Relaxed structures: Fm-3m Ni(111) on Pm-3m Ni3Ge(111)

4 cells of Ni(111) on 1 of Ni3Ge(111), with [1-10] along [10-1]; the film is strained by +1.6% and +1.6% in the plane and −1.7% along its normal. The learned potential PET-MAD placed the film on the substrate, for up to three pairs of terminations. DFT then relaxed up to 6 Å on each side of the interface, with the rest of the substrate held and the rest of the film rigid, and the same atoms of each slab alone.

The interface (Ge6Ni42), relaxed in r2SCAN+rVV10:
48
Lattice="4.9824 0 0 -2.4912 4.3149 0 0 0 35.84" pbc="T T F"
Ge 2.489 1.442 6.914
Ni 0.001 1.446 7.025
Ni -1.238 3.596 7.029
Ni 1.247 3.598 7.024
Ni 1.247 0.727 9.015
Ni 3.725 0.725 9.011
Ge 0.002 2.878 9.006
Ni 2.49 2.872 9.014
Ge 0 0.002 11.039
Ni 2.489 0.001 11.033
Ni 1.246 2.159 11.034
Ni 3.736 2.156 11.032
Ni -0.002 1.441 13.057
Ge 2.49 1.438 13.052
Ni -1.246 3.595 13.057
Ni 1.242 3.595 13.057
Ni 1.242 0.719 15.076
Ni 3.735 0.719 15.077
Ge -0.001 2.877 15.083
Ni 2.49 2.878 15.076
Ni 2.488 0.009 17.104
Ge 4.981 0 17.101
Ni 1.251 2.154 17.105
Ni 3.727 2.153 17.104
Ni -0.003 1.449 19.105
Ni 2.489 1.439 19.125
Ni -1.236 3.589 19.104
Ni 1.234 3.591 19.105
Ni 1.245 0.716 21.078
Ni 3.736 0.718 21.078
Ni 0.002 2.874 21.101
Ni 2.492 2.877 21.078
Ni -2.488 4.312 23.049
Ni -1.242 2.153 23.064
Ni 1.251 2.153 23.063
Ni 0.005 4.311 23.064
Ni 0.012 1.43 25.05
Ni 2.503 1.43 25.05
Ni -1.233 3.587 25.05
Ni 1.258 3.587 25.05
Ni 1.258 0.711 27.019
Ni 3.749 0.711 27.019
Ni 0.012 2.868 27.019
Ni 2.503 2.868 27.019
Ni -1.233 2.149 28.987
Ni 1.258 2.149 28.987
Ni -2.479 4.306 28.987
Ni 0.012 4.306 28.987

The strained slab of Fm-3m Ni(111) alone (Ni24), relaxed in r2SCAN+rVV10:
24
Lattice="4.9824 0 0 -2.4912 4.3149 0 0 0 23.04" pbc="T T F"
Ni -0.004 1.44 6.573
Ni 2.487 1.44 6.573
Ni -1.25 3.597 6.573
Ni 1.242 3.597 6.573
Ni 1.241 0.721 8.531
Ni 3.732 0.721 8.531
Ni -0.004 2.878 8.531
Ni 2.487 2.878 8.531
Ni -1.244 2.155 10.511
Ni 1.248 2.155 10.511
Ni -2.489 4.313 10.511
Ni 0.002 4.313 10.511
Ni 0.001 1.437 12.504
Ni 2.492 1.437 12.504
Ni -1.244 3.594 12.504
Ni 1.247 3.594 12.504
Ni 1.247 0.718 14.473
Ni 3.738 0.718 14.473
Ni 0.001 2.875 14.473
Ni 2.492 2.875 14.473
Ni -1.244 2.156 16.441
Ni 1.247 2.156 16.441
Ni -2.49 4.313 16.441
Ni 0.001 4.313 16.441
